Relaxed structures from a DFT study of a vacancy of Ga next to a vacancy of O in Ga2O3 (C2/m)

They can include metastable forms and reference structures, such as a clean host or a free molecule. Learned potentials proposed many of the starting structures, and made any amorphous part.

A periodic cell (Ga67O101, net moment 1 μB), relaxed in HSE06:
168
Lattice="-3.3664 -4.563 -11.2802 -1.3865 -12.168 5.6401 -10.8923 6.084 -5.6401" pbc="T T T"
Ga -13.601 -1.502 -15.265
Ga -13.59 1.508 -15.272
O -13.104 -4.553 -13.481
O -13.127 -1.512 -13.494
O -13.125 1.513 -13.492
Ga -10.181 -3.19 -12.903
Ga -10.185 -0.053 -12.937
O -9.224 -1.589 -12.654
O -9.155 -4.658 -12.588
Ga -13.333 -6.072 -12.306
Ga -13.428 -3.035 -12.322
Ga -13.439 -0.006 -12.329
O -5.394 -4.549 -11.647
O -11.561 -3.032 -11.647
O -11.538 -0.008 -11.647
O -11.537 -6.082 -11.476
Ga -9.514 -6.087 -11.292
O -7.487 -6.091 -11.082
O -13.623 -7.627 -10.903
O -13.623 -4.54 -10.91
O -7.453 -3.038 -10.902
O -13.598 -1.511 -10.916
Ga -5.684 -6.088 -10.256
Ga -11.68 -1.552 -10.25
Ga -11.686 -10.621 -10.248
Ga -11.761 -7.575 -10.164
Ga -11.756 -4.59 -10.166
Ga -5.596 -3.055 -10.242
Ga -11.699 1.493 -10.24
O -9.855 -7.507 -9.97
O -9.853 -4.671 -9.961
O -3.714 -6.08 -9.914
O -9.774 -1.604 -9.88
O -9.788 1.469 -9.904
Ga -8.837 -8.975 -9.643
Ga -8.828 -3.208 -9.639
Ga -8.807 -0.07 -9.629
O -12.024 -12.148 -9.072
O -12.066 -9.132 -9.058
O -5.965 -7.596 -9.075
O -5.972 -4.579 -9.074
O -12.078 -3.04 -9.055
O -5.913 -1.528 -9.071
O -12.029 -0.026 -9.08
O -11.991 3.024 -9.087
O -12.202 -6.083 -8.976
O -8.358 -12.199 -7.857
O -8.401 -9.099 -7.831
O -8.398 -3.087 -7.823
O -8.345 0.011 -7.848
Ga -5.429 -13.677 -7.286
Ga -5.42 -10.658 -7.289
Ga -11.574 -9.155 -7.305
Ga -5.453 -7.607 -7.321
Ga -11.586 -6.092 -7.283
Ga -5.449 -4.564 -7.327
Ga -11.595 -3.036 -7.298
Ga -5.439 -1.518 -7.308
Ga -11.602 -0.006 -7.298
Ga -11.588 3.038 -7.295
O -4.423 -12.167 -6.998
O -10.592 -10.676 -6.995
O -4.469 -9.114 -7.002
O -10.559 -7.605 -7.043
O -4.479 -6.083 -7.003
O -10.569 -4.572 -7.038
O -4.475 -3.052 -6.996
O -10.596 -1.524 -6.991
O -10.599 1.51 -7.004
O -10.591 4.557 -7.02
Ga -8.706 -13.73 -6.677
Ga -8.675 -10.705 -6.722
Ga -2.541 -3.048 -6.698
Ga -8.68 -1.483 -6.715
Ga -8.696 1.53 -6.669
Ga -8.759 -7.791 -6.492
Ga -8.775 -4.38 -6.479
O -6.863 -7.546 -6.071
O -6.853 -4.594 -6.057
O -6.792 -13.682 -6.009
O -6.803 -10.631 -6.01
O -12.918 -9.127 -6.016
O -12.927 -6.082 -5.992
O -6.801 -1.542 -6.024
O -6.799 1.526 -6.001
O -8.887 -6.073 -5.395
O -8.847 -12.183 -5.283
O -2.697 -4.56 -5.28
O -2.696 -1.524 -5.296
O -8.84 -0.008 -5.255
O -8.852 3.04 -5.253
O -8.854 -9.176 -5.199
O -8.854 -2.978 -5.187
Ga -6.965 -12.19 -4.598
Ga -13.097 -7.613 -4.596
Ga -6.928 -6.075 -4.608
Ga -6.908 -3.042 -4.596
Ga -6.933 0.063 -4.617
Ga -6.963 3.058 -4.557
Ga -6.944 -9.163 -4.547
O -5.071 -15.218 -4.26
O -5.06 -12.166 -4.264
O -5.05 -9.113 -4.277
O -11.154 -7.626 -4.313
O -5.033 -6.08 -4.297
O -11.157 -4.554 -4.311
O -5.035 -3.036 -4.275
O -11.194 -1.499 -4.269
O -5.046 0.003 -4.267
O -11.205 1.529 -4.265
Ga -4.077 -13.695 -3.986
Ga -4.065 -10.649 -3.981
Ga -4.039 -7.6 -3.979
Ga -10.213 -6.089 -3.983
Ga -4.039 -4.564 -3.987
Ga -4.039 -1.509 -4.001
Ga -10.208 0.021 -3.968
Ga -10.239 -9.171 -3.926
Ga -10.247 -3.014 -3.912
O -7.303 -7.586 -3.469
O -7.269 -4.546 -3.457
O -7.354 -1.496 -3.477
O -7.291 -10.666 -3.421
O -7.26 1.516 -3.414
O -3.435 -1.527 -2.3
O -3.634 -13.694 -2.206
O -3.642 -10.63 -2.197
O -9.736 -9.126 -2.179
O -3.622 -7.586 -2.198
O -9.737 -6.086 -2.225
O -3.566 -4.569 -2.225
O -9.723 -3.037 -2.18
O -3.569 1.519 -2.225
Ga -6.847 -7.54 -1.671
Ga -6.828 -10.629 -1.647
Ga -6.829 -4.414 -1.643
O -5.872 -9.084 -1.391
O -5.873 -6.012 -1.401
O -11.973 -4.562 -1.38
O -5.857 -12.16 -1.349
O -5.795 -2.952 -1.323
Ga -3.93 -12.166 -1.055
Ga -3.893 -3.018 -1.115
Ga -3.889 -0.035 -1.117
Ga -3.953 -9.107 -1.044
Ga -10.071 -7.592 -1.027
Ga -3.967 -6.056 -1.032
Ga -10.063 -4.56 -1.026
O -2.044 -9.133 -0.367
O -8.184 -7.591 -0.366
O -2.052 -6.095 -0.363
O -8.199 -4.576 -0.377
O -2.031 -3.065 -0.365
O -4.1 -10.642 0.366
O -4.107 -7.604 0.363
O -10.247 -6.095 0.365
O -4.094 -4.577 0.374
Ga -2.211 -10.641 1.046
Ga -2.22 -7.591 1.049
Ga -2.235 -4.562 1.046
O -6.429 -9.102 1.353
O -6.414 -6.015 1.386
Ga -5.461 -7.558 1.65
Ga -5.45 -10.625 1.657
O -2.488 -12.168 2.198
O -2.505 -9.122 2.207
O -2.544 -6.084 2.223
Ga -2.073 -12.168 3.986

A periodic cell (Ga67O101, charge -1), relaxed in HSE06:
168
Lattice="-3.3664 -4.563 -11.2802 -1.3865 -12.168 5.6401 -10.8923 6.084 -5.6401" pbc="T T T"
Ga -13.549 1.528 -15.253
O -13.156 -4.58 -13.502
O -13.159 -1.493 -13.492
O -13.134 1.549 -13.472
Ga -10.214 -0.118 -12.938
O -9.108 -1.532 -12.706
Ga -13.327 -3.04 -12.352
Ga -13.435 -6.082 -12.316
Ga -13.448 0.017 -12.305
O -11.548 -6.095 -11.652
O -11.56 0.007 -11.653
O -5.383 -4.576 -11.621
O -11.649 -3.036 -11.511
O -13.606 -7.617 -10.906
O -7.44 -6.102 -10.907
O -13.648 -4.629 -10.932
O -7.402 -3.012 -10.823
Ga -11.715 -4.51 -10.265
Ga -11.726 -1.575 -10.259
Ga -11.685 -10.675 -10.229
Ga -11.689 -7.604 -10.239
Ga -5.559 -6.094 -10.235
Ga -5.574 -3.077 -10.159
Ga -11.707 1.503 -10.245
O -9.769 -7.657 -9.889
O -3.655 -6.071 -9.919
O -9.787 -4.585 -9.924
O -9.785 -1.505 -9.927
O -9.774 1.524 -9.929
Ga -8.838 -3.047 -9.656
Ga -8.809 -9.206 -9.603
Ga -8.815 -6.106 -9.639
Ga -8.81 -0.003 -9.617
O -12.09 -12.176 -9.07
O -12.018 -9.145 -9.079
O -5.892 -7.611 -9.087
O -12 -6.087 -9.091
O -5.85 -1.46 -9.07
O -12.025 -0.011 -9.087
O -12.017 3.024 -9.081
O -5.899 -4.584 -9.042
O -12.055 -3.042 -9.007
O -8.361 -6.074 -7.857
O -8.371 -3.037 -7.863
O -8.305 0.009 -7.86
O -8.28 -12.169 -7.818
O -8.351 -9.155 -7.81
Ga -5.406 -10.632 -7.287
Ga -11.596 -9.174 -7.297
Ga -5.372 -7.576 -7.341
Ga -11.579 -6.096 -7.313
Ga -5.448 -4.502 -7.268
Ga -11.57 -3.05 -7.265
Ga -5.436 -1.365 -7.27
Ga -11.582 0 -7.31
Ga -11.574 3.018 -7.304
O -4.489 -12.185 -6.973
O -10.617 -10.707 -7
O -4.444 -9.11 -6.963
O -10.6 -7.638 -7.002
O -4.468 -6.032 -7.003
O -10.588 -4.581 -6.983
O -4.491 -2.959 -7.019
O -10.589 -1.515 -6.996
O -10.566 1.51 -7.029
O -10.592 4.55 -7.028
Ga -8.642 -13.715 -6.672
Ga -8.724 -10.673 -6.674
Ga -8.701 -7.577 -6.732
Ga -8.683 -4.54 -6.695
Ga -2.578 -3.013 -6.662
Ga -8.684 -1.519 -6.706
Ga -8.606 1.524 -6.707
O -6.781 -7.551 -6.086
O -6.752 -13.734 -6.048
O -12.938 -9.131 -6.007
O -12.916 -6.101 -6.013
O -6.807 -4.532 -5.988
O -6.82 -1.499 -6.012
O -6.734 -10.634 -5.872
O -6.768 1.531 -5.92
O -2.768 -7.527 -5.262
O -8.84 -6.098 -5.265
O -2.728 -4.527 -5.266
O -8.858 -3.038 -5.27
O -2.706 -1.512 -5.264
O -8.897 0.006 -5.296
O -8.891 3.049 -5.301
O -8.761 -12.102 -5.201
O -8.783 -9.168 -5.22
Ga -6.86 -12.328 -4.778
Ga -6.877 -8.933 -4.797
Ga -13.11 -7.614 -4.601
Ga -6.978 -6.008 -4.552
Ga -6.955 -2.983 -4.579
Ga -7.073 0.028 -4.586
Ga -7.06 3.034 -4.589
O -5.045 -15.202 -4.268
O -11.179 -7.608 -4.282
O -5.073 -6.02 -4.266
O -11.229 -4.559 -4.27
O -5.041 -2.935 -4.258
O -11.211 -1.531 -4.262
O -5.122 0.151 -4.262
O -11.2 1.525 -4.277
O -5.079 -12.148 -4.208
O -5.087 -9.106 -4.213
Ga -4.049 -13.684 -3.974
Ga -4.054 -10.624 -3.999
Ga -10.197 -9.117 -3.979
Ga -4.076 -7.544 -3.974
Ga -10.228 -6.065 -3.993
Ga -4.078 -4.48 -3.979
Ga -10.218 -3.053 -3.986
Ga -4.062 -1.35 -3.983
Ga -10.231 -0.006 -3.992
Ga -10.214 3.044 -3.987
O -7.249 -7.621 -3.451
O -7.3 -4.512 -3.413
O -7.342 -1.492 -3.426
O -7.279 1.533 -3.397
Ga -5.596 1.508 -2.604
O -3.48 -10.638 -2.289
O -3.58 -13.685 -2.213
O -9.696 -9.125 -2.222
O -3.615 -7.579 -2.207
O -9.737 -6.081 -2.222
O -3.639 -4.561 -2.2
O -9.781 -3.048 -2.2
O -3.537 -1.521 -2.227
O -3.732 1.5 -2.144
Ga -6.835 -1.417 -1.656
Ga -6.816 -7.715 -1.644
Ga -6.817 -4.547 -1.639
O -5.884 -6.114 -1.376
O -11.981 -4.591 -1.369
O -5.861 -2.997 -1.367
O -5.746 0.009 -1.425
O -5.801 -12.074 -1.282
O -5.804 -9.184 -1.279
Ga -3.884 -12.135 -1.104
Ga -3.886 -9.142 -1.108
Ga -10.065 -7.599 -1.062
Ga -3.945 -3.025 -1.078
Ga -3.974 -6.09 -1.024
Ga -10.062 -4.572 -1.039
Ga -3.881 -0.031 -1.017
O -2.037 -9.108 -0.355
O -8.194 -7.608 -0.374
O -2.046 -6.078 -0.37
O -8.173 -4.566 -0.354
O -2.041 -3.056 -0.378
Ga -6.158 -10.633 -0.055
O -4.132 -10.643 0.201
O -4.095 -7.596 0.392
O -10.232 -6.082 0.363
O -4.107 -4.582 0.373
Ga -2.325 -10.655 1.035
Ga -2.228 -7.607 1.039
Ga -2.214 -4.573 1.023
O -6.496 -9.264 1.391
O -6.408 -6.185 1.409
Ga -5.434 -7.768 1.686
O -2.543 -12.177 2.2
O -2.568 -9.134 2.191
O -2.525 -6.075 2.23
Ga -2.037 -9.157 3.922
Ga -2.084 -12.189 3.972

A periodic cell (Ga67O101, net moment 1 μB), relaxed in DD-r2SCAN (26.5% exact exchange):
168
Lattice="-3.3153 -4.5262 -11.2031 -1.3831 -12.0698 5.6015 -10.7797 6.0349 -5.6015" pbc="T T T"
Ga -13.441 -1.488 -15.162
Ga -13.43 1.497 -15.167
O -12.95 -4.515 -13.393
O -12.971 -1.499 -13.404
O -12.969 1.503 -13.401
Ga -10.067 -3.166 -12.819
Ga -10.07 -0.053 -12.85
O -9.113 -1.578 -12.571
O -9.045 -4.62 -12.506
Ga -13.182 -6.023 -12.228
Ga -13.277 -3.011 -12.239
Ga -13.287 -0.005 -12.244
O -5.32 -4.512 -11.562
O -11.428 -3.009 -11.565
O -11.405 -0.008 -11.565
O -11.403 -6.032 -11.407
Ga -9.404 -6.038 -11.217
O -7.399 -6.041 -11.001
O -13.476 -7.564 -10.835
O -13.476 -4.503 -10.842
O -7.365 -3.013 -10.833
O -13.452 -1.498 -10.847
Ga -11.56 -10.535 -10.179
Ga -5.615 -6.038 -10.183
Ga -5.524 -3.029 -10.171
Ga -11.553 -1.539 -10.181
Ga -11.571 1.482 -10.171
Ga -11.633 -7.516 -10.102
Ga -11.628 -4.55 -10.103
O -9.744 -7.445 -9.902
O -9.741 -4.632 -9.892
O -3.665 -6.029 -9.843
O -9.665 -1.592 -9.81
O -9.679 1.455 -9.835
Ga -8.73 -8.901 -9.576
Ga -8.72 -3.183 -9.571
Ga -8.701 -0.071 -9.562
O -11.902 -12.049 -9.011
O -11.944 -9.057 -8.999
O -5.898 -7.535 -9.009
O -5.904 -4.539 -9.009
O -11.956 -3.015 -8.995
O -5.848 -1.514 -9.007
O -11.906 -0.026 -9.018
O -11.868 3 -9.025
O -12.077 -6.033 -8.924
O -8.258 -12.1 -7.804
O -8.299 -9.026 -7.779
O -8.295 -3.058 -7.77
O -8.243 0.012 -7.794
Ga -11.458 -9.081 -7.257
Ga -5.389 -7.546 -7.269
Ga -5.386 -4.525 -7.275
Ga -11.478 -3.011 -7.251
Ga -5.378 -1.503 -7.256
Ga -5.368 -13.567 -7.237
Ga -5.358 -10.573 -7.239
Ga -11.469 -6.042 -7.241
Ga -11.485 -0.006 -7.249
Ga -11.471 3.013 -7.246
O -4.364 -12.07 -6.954
O -10.478 -10.589 -6.951
O -4.41 -9.041 -6.956
O -10.448 -7.543 -7
O -4.419 -6.033 -6.956
O -10.456 -4.534 -6.995
O -10.485 1.498 -6.959
O -10.477 4.52 -6.976
O -4.417 -3.024 -6.948
O -10.482 -1.511 -6.947
Ga -8.58 -10.617 -6.674
Ga -2.503 -3.022 -6.651
Ga -8.585 -1.47 -6.666
Ga -8.609 -13.619 -6.632
Ga -8.599 1.519 -6.624
Ga -8.664 -7.725 -6.454
Ga -8.677 -4.346 -6.441
O -6.714 -13.571 -5.964
O -6.724 -10.545 -5.966
O -12.782 -9.053 -5.972
O -6.784 -7.486 -6.027
O -12.791 -6.033 -5.952
O -6.774 -4.556 -6.014
O -6.722 -1.527 -5.974
O -6.721 1.516 -5.957
O -8.794 -6.024 -5.364
O -8.756 -12.085 -5.25
O -2.664 -1.511 -5.26
O -8.763 -9.103 -5.172
O -2.664 -4.523 -5.247
O -8.761 -2.952 -5.158
O -8.748 -0.007 -5.223
O -8.762 3.017 -5.223
Ga -6.891 -12.09 -4.567
Ga -12.964 -7.551 -4.566
Ga -6.857 -6.027 -4.579
Ga -6.837 -3.018 -4.564
Ga -6.86 0.063 -4.585
Ga -6.872 -9.088 -4.52
Ga -6.89 3.035 -4.53
O -11.041 -7.564 -4.283
O -4.98 -6.03 -4.266
O -11.045 -4.518 -4.283
O -5.016 -15.093 -4.227
O -5.004 -12.066 -4.233
O -4.996 -9.037 -4.247
O -4.982 -3.012 -4.242
O -11.083 -1.485 -4.24
O -4.992 0.003 -4.234
O -11.094 1.518 -4.235
Ga -4.024 -13.582 -3.959
Ga -4.012 -10.561 -3.955
Ga -3.987 -7.538 -3.952
Ga -10.102 -6.041 -3.959
Ga -3.988 -4.527 -3.959
Ga -3.989 -1.497 -3.97
Ga -10.128 -9.099 -3.901
Ga -10.139 -2.989 -3.89
Ga -10.1 0.023 -3.943
O -7.223 -10.578 -3.398
O -7.237 -7.525 -3.447
O -7.205 -4.511 -3.435
O -7.288 -1.484 -3.445
O -7.195 1.506 -3.393
O -3.391 -1.514 -2.278
O -3.587 -13.581 -2.191
O -3.595 -10.542 -2.184
O -9.631 -9.052 -2.166
O -3.575 -7.523 -2.184
O -9.633 -6.037 -2.212
O -3.519 -4.532 -2.21
O -9.621 -3.015 -2.169
O -3.521 1.507 -2.21
Ga -6.785 -7.477 -1.663
Ga -6.764 -10.54 -1.638
Ga -6.768 -4.375 -1.636
O -5.812 -9.008 -1.385
O -5.814 -5.961 -1.397
O -11.856 -4.527 -1.374
O -5.796 -12.059 -1.341
O -5.737 -2.928 -1.318
Ga -3.853 -2.995 -1.103
Ga -3.847 -0.031 -1.105
Ga -3.889 -12.066 -1.047
Ga -3.912 -9.033 -1.037
Ga -9.972 -7.531 -1.021
Ga -3.926 -6.007 -1.025
Ga -9.966 -4.524 -1.021
O -2.021 -9.058 -0.363
O -8.103 -7.529 -0.361
O -2.029 -6.044 -0.357
O -8.118 -4.538 -0.371
O -2.008 -3.039 -0.357
O -4.063 -10.555 0.36
O -4.071 -7.541 0.356
O -10.153 -6.045 0.358
O -4.058 -4.538 0.367
Ga -2.191 -10.555 1.037
Ga -2.202 -7.529 1.041
Ga -2.216 -4.524 1.039
O -6.372 -9.028 1.346
O -6.357 -5.964 1.378
Ga -5.395 -10.538 1.646
Ga -5.407 -7.495 1.638
O -2.474 -12.069 2.181
O -2.491 -9.048 2.192
O -2.531 -6.034 2.208
Ga -2.066 -12.071 3.957

A periodic cell (Ga67O101, charge -1), relaxed in DD-r2SCAN (26.5% exact exchange):
168
Lattice="-3.3153 -4.5262 -11.2031 -1.3831 -12.0698 5.6015 -10.7797 6.0349 -5.6015" pbc="T T T"
Ga -13.388 1.513 -15.153
O -13.004 -4.548 -13.414
O -13.006 -1.482 -13.406
O -12.978 1.535 -13.384
Ga -10.102 -0.124 -12.853
O -8.996 -1.523 -12.629
Ga -13.176 -3.018 -12.275
Ga -13.287 -6.037 -12.236
Ga -13.298 0.014 -12.226
O -11.417 -6.05 -11.572
O -11.429 0.005 -11.574
O -5.309 -4.541 -11.54
O -11.51 -3.016 -11.44
O -13.5 -4.592 -10.862
O -13.459 -7.559 -10.839
O -7.353 -6.054 -10.839
O -7.317 -2.992 -10.761
Ga -11.558 -10.592 -10.164
Ga -11.563 -7.547 -10.173
Ga -5.49 -6.048 -10.167
Ga -11.587 -4.479 -10.203
Ga -11.598 -1.565 -10.197
Ga -11.582 1.489 -10.178
Ga -5.502 -3.055 -10.097
O -3.604 -6.024 -9.853
O -9.681 -4.555 -9.857
O -9.68 -1.496 -9.861
O -9.669 1.509 -9.864
O -9.662 -7.601 -9.822
Ga -8.71 -6.063 -9.576
Ga -8.737 -3.028 -9.597
Ga -8.708 -0.007 -9.557
Ga -8.704 -9.138 -9.539
O -11.968 -12.08 -9.011
O -11.896 -9.075 -9.02
O -5.829 -7.552 -9.026
O -11.88 -6.043 -9.032
O -5.834 -4.549 -8.985
O -11.935 -3.021 -8.953
O -5.786 -1.453 -9.012
O -11.905 -0.014 -9.029
O -11.897 2.997 -9.021
O -8.178 -12.073 -7.766
O -8.25 -9.084 -7.759
O -8.261 -6.029 -7.807
O -8.271 -3.017 -7.817
O -8.208 0.005 -7.813
Ga -11.479 -9.106 -7.251
Ga -5.313 -7.517 -7.292
Ga -11.463 -6.052 -7.266
Ga -11.465 -0.005 -7.265
Ga -11.456 2.99 -7.257
Ga -5.348 -10.549 -7.239
Ga -5.389 -4.467 -7.223
Ga -11.456 -3.031 -7.222
Ga -5.379 -1.357 -7.226
O -10.503 -10.627 -6.958
O -10.486 -7.582 -6.959
O -4.411 -5.984 -6.961
O -4.434 -2.937 -6.976
O -10.477 -1.508 -6.958
O -10.451 1.494 -6.989
O -10.478 4.509 -6.986
O -4.433 -12.089 -6.93
O -4.387 -9.039 -6.921
O -10.475 -4.548 -6.943
Ga -8.605 -7.519 -6.687
Ga -8.588 -4.507 -6.654
Ga -8.59 -1.511 -6.666
Ga -8.511 1.508 -6.668
Ga -8.543 -13.608 -6.63
Ga -8.627 -10.59 -6.631
Ga -2.54 -2.992 -6.62
O -6.674 -13.627 -6.003
O -12.804 -9.06 -5.965
O -6.703 -7.491 -6.041
O -12.783 -6.054 -5.97
O -6.743 -1.49 -5.971
O -6.73 -4.498 -5.948
O -6.691 1.516 -5.886
O -6.659 -10.551 -5.832
O -8.807 0.003 -5.27
O -8.801 3.021 -5.275
O -8.671 -12.008 -5.171
O -8.693 -9.097 -5.19
O -2.732 -7.473 -5.236
O -8.75 -6.051 -5.236
O -2.696 -4.494 -5.238
O -8.768 -3.017 -5.243
O -2.675 -1.5 -5.235
Ga -6.804 -8.866 -4.762
Ga -6.787 -12.229 -4.742
Ga -12.98 -7.555 -4.572
Ga -6.883 -2.963 -4.552
Ga -7.001 0.023 -4.56
Ga -6.988 3.01 -4.564
Ga -6.905 -5.963 -4.528
O -11.07 -7.548 -4.255
O -11.088 1.511 -4.25
O -4.988 -15.081 -4.239
O -5.021 -12.051 -4.178
O -5.029 -9.034 -4.185
O -5.017 -5.974 -4.238
O -11.12 -4.524 -4.244
O -4.987 -2.911 -4.229
O -11.098 -1.521 -4.237
O -5.068 0.149 -4.233
Ga -4 -10.539 -3.97
Ga -10.092 -9.045 -3.958
Ga -10.122 -6.018 -3.971
Ga -4.028 -4.444 -3.955
Ga -10.11 -3.031 -3.964
Ga -4.011 -1.338 -3.956
Ga -10.122 -0.008 -3.97
Ga -10.104 3.017 -3.966
Ga -3.996 -13.576 -3.949
Ga -4.022 -7.486 -3.95
O -7.182 -7.561 -3.431
O -7.231 -4.478 -3.394
O -7.275 -1.483 -3.406
O -7.212 1.519 -3.382
Ga -5.532 1.494 -2.601
O -3.437 -10.555 -2.268
O -3.534 -13.577 -2.2
O -9.595 -9.054 -2.213
O -3.569 -7.52 -2.195
O -9.633 -6.036 -2.213
O -3.594 -4.525 -2.188
O -9.678 -3.027 -2.191
O -3.492 -1.511 -2.212
O -3.679 1.485 -2.138
Ga -6.754 -7.654 -1.638
Ga -6.753 -4.511 -1.633
Ga -6.774 -1.403 -1.648
O -5.825 -6.066 -1.372
O -11.862 -4.558 -1.365
O -5.803 -2.972 -1.364
O -5.687 0.01 -1.425
O -5.745 -11.98 -1.278
O -5.748 -9.111 -1.276
Ga -3.845 -12.042 -1.095
Ga -3.846 -9.068 -1.099
Ga -9.967 -7.541 -1.06
Ga -3.905 -3.002 -1.07
Ga -3.933 -6.042 -1.021
Ga -9.963 -4.539 -1.036
Ga -3.84 -0.031 -1.012
O -2.016 -9.037 -0.353
O -8.113 -7.55 -0.371
O -2.024 -6.031 -0.368
O -8.092 -4.533 -0.353
O -2.018 -3.034 -0.374
Ga -6.099 -10.55 -0.059
O -4.099 -10.56 0.204
O -4.06 -7.538 0.382
O -10.137 -6.037 0.352
O -4.072 -4.546 0.364
Ga -2.309 -10.571 1.029
Ga -2.209 -7.547 1.029
Ga -2.197 -4.537 1.014
O -6.438 -9.194 1.382
O -6.35 -6.142 1.4
Ga -5.379 -7.713 1.674
O -2.529 -12.082 2.184
O -2.553 -9.06 2.174
O -2.512 -6.028 2.212
Ga -2.077 -12.094 3.942
Ga -2.029 -9.087 3.894

A periodic cell (Ga67O101, net moment 1 μB), relaxed in r2SCAN:
168
Lattice="-3.3555 -4.5596 -11.2827 -1.3864 -12.1589 5.6413 -10.8701 6.0794 -5.6413" pbc="T T T"
Ga -13.564 -1.499 -15.267
Ga -13.554 1.507 -15.273
O -13.058 -4.548 -13.485
O -13.078 -1.51 -13.498
O -13.076 1.513 -13.496
Ga -10.164 -3.188 -12.912
Ga -10.164 -0.054 -12.944
O -9.2 -1.59 -12.662
O -9.137 -4.661 -12.61
Ga -13.301 -6.068 -12.315
Ga -13.397 -3.033 -12.326
Ga -13.406 -0.005 -12.333
O -5.376 -4.548 -11.643
O -11.531 -3.033 -11.643
O -11.507 -0.01 -11.645
O -11.505 -6.077 -11.485
Ga -9.494 -6.083 -11.299
O -7.476 -6.086 -11.085
O -13.596 -7.618 -10.914
O -13.595 -4.538 -10.92
O -7.439 -3.041 -10.915
O -13.57 -1.51 -10.925
Ga -5.671 -6.083 -10.256
Ga -11.655 -1.549 -10.252
Ga -11.662 -10.615 -10.249
Ga -11.736 -7.572 -10.17
Ga -11.731 -4.583 -10.171
Ga -5.582 -3.052 -10.243
Ga -11.672 1.494 -10.243
O -9.83 -7.496 -9.969
O -9.827 -4.67 -9.96
O -3.706 -6.075 -9.911
O -9.753 -1.604 -9.877
O -9.766 1.467 -9.902
Ga -8.811 -8.965 -9.644
Ga -8.801 -3.207 -9.638
Ga -8.781 -0.071 -9.626
O -12.014 -12.139 -9.076
O -12.057 -9.125 -9.062
O -5.968 -7.59 -9.076
O -5.974 -4.574 -9.075
O -12.068 -3.036 -9.058
O -5.916 -1.526 -9.073
O -12.019 -0.025 -9.082
O -11.98 3.022 -9.089
O -12.19 -6.077 -8.985
O -8.323 -12.188 -7.859
O -8.365 -9.091 -7.836
O -8.36 -3.081 -7.826
O -8.308 0.012 -7.848
Ga -5.421 -13.666 -7.291
Ga -5.411 -10.65 -7.294
Ga -11.555 -9.149 -7.31
Ga -5.441 -7.601 -7.325
Ga -11.565 -6.085 -7.293
Ga -5.439 -4.56 -7.33
Ga -11.574 -3.032 -7.304
Ga -5.43 -1.516 -7.311
Ga -11.582 -0.005 -7.302
Ga -11.567 3.036 -7.299
O -10.537 -7.599 -7.054
O -4.407 -12.158 -7.007
O -10.568 -10.668 -7.002
O -4.454 -9.107 -7.009
O -4.463 -6.078 -7.009
O -10.543 -4.567 -7.048
O -4.46 -3.048 -7.004
O -10.571 -1.521 -6.997
O -10.573 1.51 -7.009
O -10.565 4.554 -7.028
Ga -8.685 -13.718 -6.68
Ga -8.655 -10.694 -6.722
Ga -2.531 -3.044 -6.701
Ga -8.658 -1.482 -6.712
Ga -8.672 1.53 -6.671
Ga -8.739 -7.778 -6.502
Ga -8.748 -4.38 -6.489
O -6.841 -7.545 -6.066
O -6.834 -4.594 -6.054
O -6.775 -13.673 -6.004
O -6.784 -10.625 -6.006
O -12.888 -9.121 -6.012
O -12.896 -6.077 -5.991
O -6.781 -1.538 -6.016
O -6.78 1.526 -5.993
O -8.869 -6.07 -5.401
O -8.832 -12.175 -5.289
O -2.691 -4.557 -5.288
O -2.691 -1.523 -5.302
O -8.824 -0.009 -5.26
O -8.837 3.04 -5.262
O -8.839 -9.172 -5.212
O -8.837 -2.971 -5.196
Ga -6.952 -12.179 -4.598
Ga -6.931 -9.153 -4.552
Ga -13.07 -7.606 -4.598
Ga -6.915 -6.068 -4.611
Ga -6.899 -3.026 -4.577
Ga -6.919 0.053 -4.603
Ga -6.948 3.054 -4.561
O -5.061 -15.206 -4.257
O -5.05 -12.157 -4.261
O -5.04 -9.105 -4.276
O -11.132 -7.62 -4.312
O -5.023 -6.076 -4.295
O -11.135 -4.55 -4.311
O -5.023 -3.035 -4.275
O -11.175 -1.496 -4.266
O -5.03 0.006 -4.266
O -11.186 1.529 -4.261
Ga -4.062 -13.684 -3.985
Ga -4.051 -10.641 -3.981
Ga -4.024 -7.594 -3.978
Ga -10.186 -6.085 -3.983
Ga -4.024 -4.561 -3.987
Ga -4.026 -1.508 -3.999
Ga -10.184 0.022 -3.966
Ga -10.211 -9.165 -3.926
Ga -10.221 -3.011 -3.914
O -7.305 -7.579 -3.471
O -7.273 -4.542 -3.458
O -7.341 -1.489 -3.46
O -7.293 -10.655 -3.423
O -7.264 1.518 -3.415
O -3.412 -1.525 -2.298
O -3.608 -13.683 -2.208
O -3.616 -10.621 -2.2
O -9.697 -9.119 -2.181
O -3.597 -7.579 -2.2
O -9.701 -6.081 -2.226
O -3.541 -4.566 -2.226
O -9.687 -3.036 -2.183
O -3.542 1.519 -2.226
Ga -6.839 -7.534 -1.676
Ga -6.821 -10.62 -1.65
Ga -6.824 -4.41 -1.648
O -5.842 -12.15 -1.356
O -5.859 -9.076 -1.397
O -5.86 -6.005 -1.408
O -11.949 -4.559 -1.387
O -5.789 -2.943 -1.342
Ga -3.92 -12.156 -1.057
Ga -3.884 -3.017 -1.117
Ga -3.879 -0.032 -1.118
Ga -3.944 -9.101 -1.046
Ga -10.049 -7.587 -1.029
Ga -3.959 -6.052 -1.035
Ga -10.044 -4.556 -1.029
O -2.036 -9.123 -0.363
O -8.164 -7.584 -0.361
O -2.046 -6.087 -0.358
O -8.181 -4.569 -0.37
O -2.024 -3.06 -0.359
O -4.093 -10.632 0.359
O -4.102 -7.596 0.356
O -10.231 -6.089 0.359
O -4.091 -4.567 0.364
Ga -2.206 -10.632 1.045
Ga -2.218 -7.585 1.049
Ga -2.233 -4.557 1.047
O -6.418 -9.093 1.358
O -6.404 -6.008 1.39
Ga -5.433 -10.614 1.658
Ga -5.447 -7.55 1.653
O -2.5 -12.157 2.197
O -2.519 -9.115 2.207
O -2.559 -6.078 2.222
Ga -2.076 -12.159 3.983
